Relaxed surfaces of Mn3Ga2Si3O12 (Ia-3d)

Miller indices refer to the conventional cell with roughly a = 11.8 Å. A slab's termination, or an adsorbate's site, needn't be the most stable one. Unless it was free, the lattice is the bulk crystal's, which may come from another functional.

A (100) slab (16 Ga, 24 Mn, 96 O and 24 Si atoms, net moment 2 μB), relaxed in r2SCAN+U with the first 68 atoms held:
160
Lattice="11.7528 0 0 0 11.7528 0 0 0 26.0328" pbc="T T F"
O 3.357 1.113 10.953
O 8.395 4.763 10.953
O 2.519 6.99 10.953
O 9.234 10.639 10.953
O 6.99 2.344 11.128
O 4.763 3.533 11.128
O 10.639 8.22 11.128
O 1.113 9.409 11.128
Mn 1.469 0 11.547
Si 4.407 0 11.547
Mn 7.345 0 11.547
Si 10.284 0 11.547
Ga 2.938 2.938 11.547
Ga 8.815 2.938 11.547
Si 1.469 5.876 11.547
Mn 4.407 5.876 11.547
Si 7.345 5.876 11.547
Mn 10.284 5.876 11.547
Ga 2.938 8.815 11.547
Ga 8.815 8.815 11.547
O 1.113 2.344 11.967
O 10.639 3.533 11.967
O 4.763 8.22 11.967
O 6.99 9.409 11.967
O 9.234 1.113 12.142
O 2.519 4.763 12.142
O 8.395 6.99 12.142
O 3.357 10.639 12.142
O 5.457 0.595 12.661
O 6.296 5.282 12.661
O 0.419 6.471 12.661
O 11.333 11.158 12.661
Si 0 2.938 13.016
Mn 5.876 2.938 13.016
Mn 0 8.815 13.016
Si 5.876 8.815 13.016
O 3.533 2.519 13.372
O 8.22 3.357 13.372
O 2.344 8.395 13.372
O 9.409 9.234 13.372
O 1.825 0.419 13.891
O 9.928 5.457 13.891
O 4.052 6.296 13.891
O 7.701 11.333 13.891
O 11.158 1.825 14.066
O 0.595 4.052 14.066
O 6.471 7.701 14.066
O 5.282 9.928 14.066
Ga 0 0 14.485
Ga 5.876 0 14.485
Si 2.938 1.469 14.485
Mn 8.815 1.469 14.485
Mn 2.938 4.407 14.485
Si 8.815 4.407 14.485
Ga 0 5.876 14.485
Ga 5.876 5.876 14.485
Si 2.938 7.345 14.485
Mn 8.815 7.345 14.485
Mn 2.938 10.284 14.485
Si 8.815 10.284 14.485
O 6.471 1.825 14.905
O 5.282 4.052 14.905
O 11.158 7.701 14.905
O 0.595 9.928 14.905
O 4.052 0.419 15.08
O 7.701 5.457 15.08
O 1.825 6.296 15.08
O 9.928 11.333 15.08
O 9.731 2.213 6.516
Mn 0.023 8.854 7.328
O 3.212 3.294 7.37
O 1.926 9.503 7.355
O 9.773 8.247 7.474
Si 10.704 2.905 7.637
O 11.012 4.449 7.649
O 7.341 1.103 7.666
Si 8.871 1.368 7.685
O 4.015 11.374 7.935
O 9.825 0.07 7.996
O 7.744 6.315 7.997
O 1.806 5.576 8.091
O 0.151 1.972 8.184
O 5.08 7.573 8.31
Mn 3.185 1.581 8.417
O 6.821 10.302 8.439
Si 2.77 10.396 8.42
Ga 5.831 0.062 8.53
Si 2.875 4.362 8.485
Si 8.946 7.31 8.525
Mn 8.783 10.084 8.498
Mn 3.09 7.341 8.643
Ga 11.61 0.106 8.743
Ga 0.065 5.829 8.713
Ga 5.874 5.98 8.706
O 9.417 2.604 8.831
Mn 8.517 4.555 8.754
O 0.523 7.676 9.038
O 1.715 11.604 8.972
O 5.236 1.783 9.108
O 6.507 4.115 9.055
O 4.076 5.287 9.115
O 11.236 9.986 9.081
O 9.98 6.205 9.225
Mn 5.839 8.951 9.638
O 3.315 9.354 9.594
O 2.289 3.367 9.733
O 8.349 8.335 9.664
Si 5.853 2.962 10.012
Mn 0.295 2.95 10.141
Si 0.002 8.815 10.102
O 11.271 0.722 10.476
O 0.404 5.201 10.476
O 6.305 6.467 10.48
O 5.484 11.21 10.451
O 2.327 2.547 15.53
O 9.42 3.324 15.525
O 3.575 8.406 15.578
O 8.176 9.225 15.577
Si 5.876 2.938 15.937
Si 0 8.814 16.01
Mn 5.874 8.813 15.976
O 0.54 0.624 16.249
Mn 0.003 2.938 16.176
O 11.207 5.249 16.246
O 5.494 6.402 16.425
O 6.26 11.229 16.424
O 8.477 1.072 16.882
O 3.278 4.804 16.887
O 4.703 2.437 16.992
O 7.05 3.439 16.992
O 1.148 8.13 16.953
O 10.604 9.499 16.952
O 9.302 7.054 17.214
O 2.447 10.575 17.218
Ga 2.796 2.911 17.29
Ga 8.955 2.966 17.289
Ga 2.904 8.671 17.346
Ga 8.848 8.959 17.346
Mn 4.357 0.02 17.375
Mn 7.392 5.859 17.383
Si 1.391 0.071 17.549
Si 10.359 5.805 17.546
Si 7.338 0.071 17.552
Mn 10.337 0.228 17.553
Mn 1.416 5.651 17.55
Si 4.418 5.806 17.554
O 10.544 2.104 17.739
O 1.208 3.776 17.739
O 7.038 8.266 17.875
O 4.715 9.369 17.872
O 2.572 1.167 17.997
O 9.179 4.71 17.996
O 3.374 6.959 18.104
O 8.382 10.672 18.104
O 11.605 6.082 18.542
O 0.145 11.55 18.547
O 6.394 0.918 18.58
O 5.366 4.962 18.581
Mn 5.877 2.939 18.691
Si 5.876 8.82 18.949

A (110) slab (16 Ga, 24 Mn, 96 O and 24 Si atoms), relaxed in r2SCAN+U:
160
Lattice="10.1782 0 0 -3.3927 9.5961 0 0 0 30.9009" pbc="T T F"
Ga 0.588 0.541 7.178
O 1.644 3.853 7.349
O -0.034 6.173 7.27
O 7.164 6.312 7.322
O 5.14 8.105 7.49
O 6.593 1.648 7.616
Ga -1.559 5.334 7.589
Mn 7.497 0.046 7.833
O 9.077 1.189 7.92
Mn 0.369 8.092 7.857
O 2.561 8.45 8.037
Mn 2.52 2.269 8.095
O 4.393 3.061 8.156
Mn 1.397 5.267 8.32
Si 6.306 7.33 8.264
O 8.724 3.838 8.546
O 3.295 0.206 8.691
Si 5.726 2.401 8.731
O -2.843 8.655 8.658
O 3.21 5.852 8.807
Si 9.214 2.36 9.109
Si 2.743 7.357 9.255
O 0.612 2.372 9.493
O 1.128 6.965 9.536
O 5.921 6.496 9.614
O 6.263 3.57 9.797
O 5.522 1.176 9.907
Mn 4.094 4.294 9.97
Si 3.944 0.666 10.122
O 8.297 1.834 10.344
O 3.235 2.12 10.327
Si -2.51 8.771 10.317
O -1.573 7.439 10.353
Mn 7.541 5.405 10.507
O 3.539 8.017 10.477
O 6.163 8.759 10.918
O 2.117 4.296 11.127
O 1.499 0.398 11.178
Ga 1.602 2.423 11.189
O -0.533 5.204 11.181
Ga 0.053 7.064 11.243
Ga 6.776 2.458 11.329
Ga 5.104 7.244 11.324
O 0.672 9.097 11.262
O 4.154 5.614 11.851
O 7.727 3.915 12.138
O 5.141 2.929 12.212
O 6.707 6.459 12.233
O 1.661 6.738 12.245
Mn 9.257 0.643 12.276
O 0.017 2.712 12.256
Si 2.572 5.354 12.263
Si -0.835 4.124 12.35
Mn 2.534 8.892 12.353
O 7.175 1.26 12.825
O 4.572 8.185 12.939
O 2.587 2.169 13.007
O -0.922 7.301 12.986
Mn -0.877 9.535 13.337
Si 4.185 2.305 13.378
Mn 5.894 4.725 13.414
Si -2.511 7.126 13.393
O 4.545 0.738 13.749
O -2.894 8.686 13.738
O 2.3 4.865 13.81
O -0.48 4.601 13.88
O 9.156 1.298 14.407
Si 7.571 1.716 14.38
Mn 0.885 2.904 14.386
Mn 0.876 6.522 14.399
Si 4.211 7.701 14.445
O 2.611 8.085 14.488
O 4.515 3.359 14.598
O 7.38 6.048 14.597
O 7.302 3.298 14.749
O 4.574 6.118 14.725
O 0.027 8.427 15.307
O 1.572 0.998 15.372
Ga 3.405 4.705 15.446
Ga 6.732 9.507 15.435
O 6.662 0.997 15.536
Ga 8.494 4.705 15.461
Ga 1.644 9.507 15.473
O 5.117 8.427 15.598
O 2.214 3.298 16.159
O -0.514 6.118 16.181
O -0.575 3.359 16.31
O 2.29 6.047 16.309
O -2.478 8.085 16.421
O 4.066 1.296 16.502
Si 2.481 1.716 16.528
Mn 5.975 2.905 16.522
Mn 5.964 6.524 16.509
Si -0.877 7.701 16.462
O 4.608 4.6 17.029
O 7.388 4.866 17.095
O 9.634 0.738 17.16
O 2.196 8.685 17.169
Si 9.274 2.305 17.531
Mn 0.805 4.725 17.493
Si 2.579 7.126 17.514
Mn 4.208 9.539 17.574
O 7.674 2.169 17.898
O 4.167 7.3 17.921
O -0.515 8.186 17.967
O 2.084 1.26 18.082
Mn 4.164 0.644 18.635
Si 4.254 4.123 18.559
Si 7.659 5.355 18.643
Mn -2.557 8.893 18.554
O 5.106 2.711 18.654
O 0.05 2.93 18.696
O 1.619 6.458 18.674
O 6.75 6.739 18.661
O 2.638 3.914 18.772
O -0.936 5.614 19.05
Ga 1.686 2.455 19.581
Ga 0.017 7.244 19.581
O 5.761 9.096 19.649
O 6.592 0.396 19.731
Ga 6.689 2.422 19.722
O 4.556 5.204 19.728
Ga 5.142 7.064 19.663
O 7.203 4.297 19.778
O 1.077 8.757 19.988
Mn 2.453 5.405 20.401
O -1.549 8.015 20.426
O 3.208 1.827 20.561
O 8.327 2.125 20.576
O 3.518 7.438 20.556
Si 2.581 8.77 20.592
Si 9.03 0.668 20.785
Mn -0.984 4.286 20.92
O 0.432 1.173 21.002
O 1.174 3.564 21.114
O 0.831 6.494 21.291
O 5.701 2.363 21.417
O 6.22 6.961 21.373
Si -2.342 7.355 21.649
Si 4.125 2.349 21.798
O -1.879 5.843 22.084
O 8.379 0.211 22.215
Si 0.636 2.395 22.181
O 2.247 8.65 22.25
O 3.635 3.825 22.365
Mn 6.495 5.267 22.564
Si 1.219 7.324 22.643
Mn 7.605 2.273 22.826
O -0.694 3.053 22.759
O -2.52 8.442 22.869
O 3.985 1.177 22.985
Mn 5.442 8.094 23.047
Mn 2.407 0.038 23.084
O 1.504 1.64 23.294
Ga 3.535 5.324 23.314
O 0.056 8.097 23.423
O 6.74 3.87 23.534
O 5.059 6.167 23.622
O 2.079 6.302 23.579
Ga 5.668 0.524 23.749

A (100) slab (16 Ga, 24 Mn, 96 O and 24 Si atoms, net moment 0.2 μB), relaxed in r2SCAN+U with the first 76 atoms held:
160
Lattice="11.7528 0 0 0 11.7528 0 0 0 28.1324" pbc="T T F"
O 8.22 2.519 11.484
O 3.533 3.357 11.484
O 9.409 8.395 11.484
O 2.344 9.234 11.484
O 9.928 0.419 12.003
O 1.825 5.457 12.003
O 7.701 6.296 12.003
O 4.052 11.333 12.003
O 0.595 1.825 12.178
O 11.158 4.052 12.178
O 5.282 7.701 12.178
O 6.471 9.928 12.178
Ga 0 0 12.597
Ga 5.876 0 12.597
Mn 2.938 1.469 12.597
Si 8.815 1.469 12.597
Si 2.938 4.407 12.597
Mn 8.815 4.407 12.597
Ga 0 5.876 12.597
Ga 5.876 5.876 12.597
Mn 2.938 7.345 12.597
Si 8.815 7.345 12.597
Si 2.938 10.284 12.597
Mn 8.815 10.284 12.597
O 5.282 1.825 13.016
O 6.471 4.052 13.016
O 0.595 7.701 13.016
O 11.158 9.928 13.016
O 7.701 0.419 13.192
O 4.052 5.457 13.192
O 9.928 6.296 13.192
O 1.825 11.333 13.192
O 9.409 2.519 13.711
O 2.344 3.357 13.711
O 8.22 8.395 13.711
O 3.533 9.234 13.711
Mn 0 2.938 14.066
Si 5.876 2.938 14.066
Si 0 8.815 14.066
Mn 5.876 8.815 14.066
O 11.333 0.595 14.422
O 0.419 5.282 14.422
O 6.296 6.471 14.422
O 5.457 11.158 14.422
O 3.357 1.113 14.941
O 8.395 4.763 14.941
O 2.519 6.99 14.941
O 9.234 10.639 14.941
O 6.99 2.344 15.116
O 4.763 3.533 15.116
O 10.639 8.22 15.116
O 1.113 9.409 15.116
Mn 1.469 0 15.535
Si 4.407 0 15.535
Mn 7.345 0 15.535
Si 10.284 0 15.535
Ga 2.938 2.938 15.535
Ga 8.815 2.938 15.535
Si 1.469 5.876 15.535
Mn 4.407 5.876 15.535
Si 7.345 5.876 15.535
Mn 10.284 5.876 15.535
Ga 2.938 8.815 15.535
Ga 8.815 8.815 15.535
O 1.113 2.344 15.955
O 10.639 3.533 15.955
O 4.763 8.22 15.955
O 6.99 9.409 15.955
O 9.234 1.113 16.13
O 2.519 4.763 16.13
O 8.395 6.99 16.13
O 3.357 10.639 16.13
O 5.457 0.595 16.649
O 6.296 5.282 16.649
O 0.419 6.471 16.649
O 11.333 11.158 16.649
O 0.002 7.375 7.434
O 11.751 10.254 7.434
Si 0 8.815 8.096
O 0.713 1.052 8.339
Mn 0 2.938 8.314
O 11.04 4.824 8.339
Mn 5.876 8.815 8.334
O 5.435 6.767 8.413
O 6.317 10.862 8.413
O 8.237 1.201 8.821
O 3.516 4.675 8.821
Mn 1.016 6.33 8.909
Mn 10.737 11.299 8.909
O 9.014 6.866 8.982
O 2.739 10.763 8.982
O 1.159 8.506 9.294
O 10.594 9.124 9.294
Si 1.656 0.224 9.377
Si 10.096 5.653 9.377
Si 4.371 5.976 9.391
Si 7.382 11.653 9.391
Mn 7.201 6.031 9.676
Ga 8.885 8.653 9.729
Ga 2.868 8.977 9.729
Mn 4.552 11.598 9.676
O 2.873 1.321 9.845
Ga 8.826 2.667 9.756
Ga 2.927 3.21 9.756
O 8.88 4.555 9.845
O 3.191 7.047 9.798
O 8.562 10.582 9.798
O 10.64 2.376 10.058
O 1.113 3.5 10.058
O 7.01 8.279 10.08
O 4.743 9.35 10.08
O 11.159 6.266 10.498
O 0.593 11.363 10.498
O 6.361 0.452 10.617
O 5.392 5.425 10.617
Si 0 2.938 11.138
Mn 0 8.815 11.11
Mn 5.876 2.938 11.164
Si 5.876 8.815 11.159
Si 0 2.938 17.031
Mn 0 8.815 16.961
Mn 5.876 2.938 17.107
Si 5.876 8.815 17.063
O 3.509 2.362 17.335
O 8.244 3.514 17.335
O 2.163 8.39 17.357
O 9.59 9.24 17.357
O 11.044 1.844 17.968
O 0.709 4.032 17.968
O 6.374 7.615 18.013
O 5.379 10.014 18.013
O 1.76 0.218 18.171
O 9.992 5.658 18.171
O 3.845 6.232 18.221
O 7.908 11.398 18.221
Ga 5.93 0.044 18.423
Ga 11.684 0.21 18.358
Ga 0.069 5.666 18.358
Ga 5.823 5.833 18.423
Si 2.947 1.391 18.605
Si 8.806 4.485 18.605
Si 2.7 7.395 18.658
Mn 8.421 7.458 18.742
Mn 3.332 10.171 18.742
Si 9.053 10.235 18.658
Mn 8.786 1.704 18.762
Mn 2.967 4.172 18.762
O 6.49 1.804 18.899
O 5.263 4.073 18.899
O 4.116 0.307 19.02
O 7.637 5.57 19.02
O 1.413 6.514 19.201
O 10.34 11.115 19.201
O 2.364 2.458 19.605
O 9.388 3.418 19.605
O 3.245 8.467 19.683
O 8.507 9.162 19.683
Si 5.876 2.938 20.05
O 4.721 2.4 20.976
O 7.032 3.477 20.976
